Relaxed structures: In0.25Ga0.75As0.75Sb0.25/Al0.5Ga0.5As0.4375Sb0.5625 on InP(001)

Each layer is strained to the substrate's lattice, and an alloy is one quasirandom cell.

A superlattice of the two layers (Al12As28Ga32In4Sb20), relaxed in r2SCAN:
96
Lattice="8.3226 0 0 0 8.3226 0 0 0 35.4817" pbc="T T T"
Ga 4.275 8.217 0.595
Ga 4.153 4.26 0.664
Ga 0.008 4.179 0.754
Ga 8.194 8.308 0.771
As 2.113 4.205 2.119
As 6.207 4.194 2.072
Sb 2.146 8.289 2.118
As 6.157 8.287 2.165
Ga 6.125 2.124 3.452
Ga 2.203 2.179 3.535
Ga 6.154 6.193 3.548
Ga 2.173 6.151 3.645
Sb 8.297 2.054 4.928
As 4.191 2.204 4.974
As 4.194 6.101 5.062
Sb 8.292 6.283 5.079
In 4.238 0.026 6.454
Ga 8.211 0.066 6.606
Ga 4.19 4.108 6.566
In 0.005 4.106 6.752
Sb 2.013 0.084 8.103
As 6.284 0.106 8.109
As 2.229 4.058 8.125
As 6.115 4.06 8.116
Ga 6.225 2.103 9.59
In 6.232 6.231 9.579
Ga 2.11 2.157 9.68
In 2.099 6.151 9.692
As 4.197 2.096 11.037
As 8.298 2.136 11.03
As 4.203 6.228 11.211
As 8.289 6.198 11.206
Ga 4.236 0.045 12.43
Ga 8.242 0.043 12.437
Ga 4.196 4.12 12.511
Ga 8.296 4.124 12.567
Sb 2.097 0.032 13.921
As 6.218 0.031 13.869
As 2.121 4.131 13.905
As 6.212 4.131 13.943
Ga 6.172 2.058 15.316
Ga 2.183 6.139 15.343
Ga 6.16 6.263 15.25
Ga 2.169 2.186 15.417
As 4.202 2.084 16.807
As 4.2 6.24 16.765
Sb 8.304 6.244 16.776
Sb 8.299 2.089 16.87
Ga 4.251 4.17 18.166
Ga 4.166 8.316 18.198
Ga 8.199 4.205 18.37
Al 0.006 8.289 18.42
Sb 2.121 4.182 19.737
As 6.166 4.198 19.734
As 2.144 8.288 19.697
As 6.185 8.294 19.689
Al 6.211 2.077 21.017
Ga 2.106 1.961 21.144
Al 6.127 6.258 21.137
Al 2.211 6.364 21.248
Sb 8.285 2.032 22.658
Sb 4.195 2.053 22.682
As 4.205 6.292 22.691
Sb 8.295 6.287 22.677
Ga 4.162 4.258 24.102
Al 0.005 4.156 24.216
Al 4.263 8.232 24.22
Al 8.191 8.321 24.349
Sb 2.138 4.179 25.764
Sb 6.19 4.168 25.75
Sb 2.117 8.31 25.765
As 6.174 8.304 25.765
Ga 6.131 1.977 27.233
Ga 2.199 2.077 27.337
Al 6.132 6.35 27.255
Ga 2.185 6.249 27.363
As 4.199 2.045 28.77
Sb 8.295 2.04 28.767
As 4.195 6.275 28.78
Sb 8.296 6.285 28.767
Ga 4.241 4.154 30.114
Ga 4.167 0.002 30.223
Ga 8.204 4.173 30.267
Al 0.001 8.308 30.425
Sb 2.104 4.164 31.672
As 6.18 4.181 31.653
As 2.136 8.304 31.706
As 6.19 8.305 31.706
Al 6.218 2.104 33.002
Ga 2.095 1.983 33.139
Al 6.132 6.222 33.094
Al 2.205 6.338 33.204
As 4.203 6.23 34.63
Sb 8.295 6.255 34.639
Sb 4.196 2.088 34.655
Sb 8.282 2.069 34.662
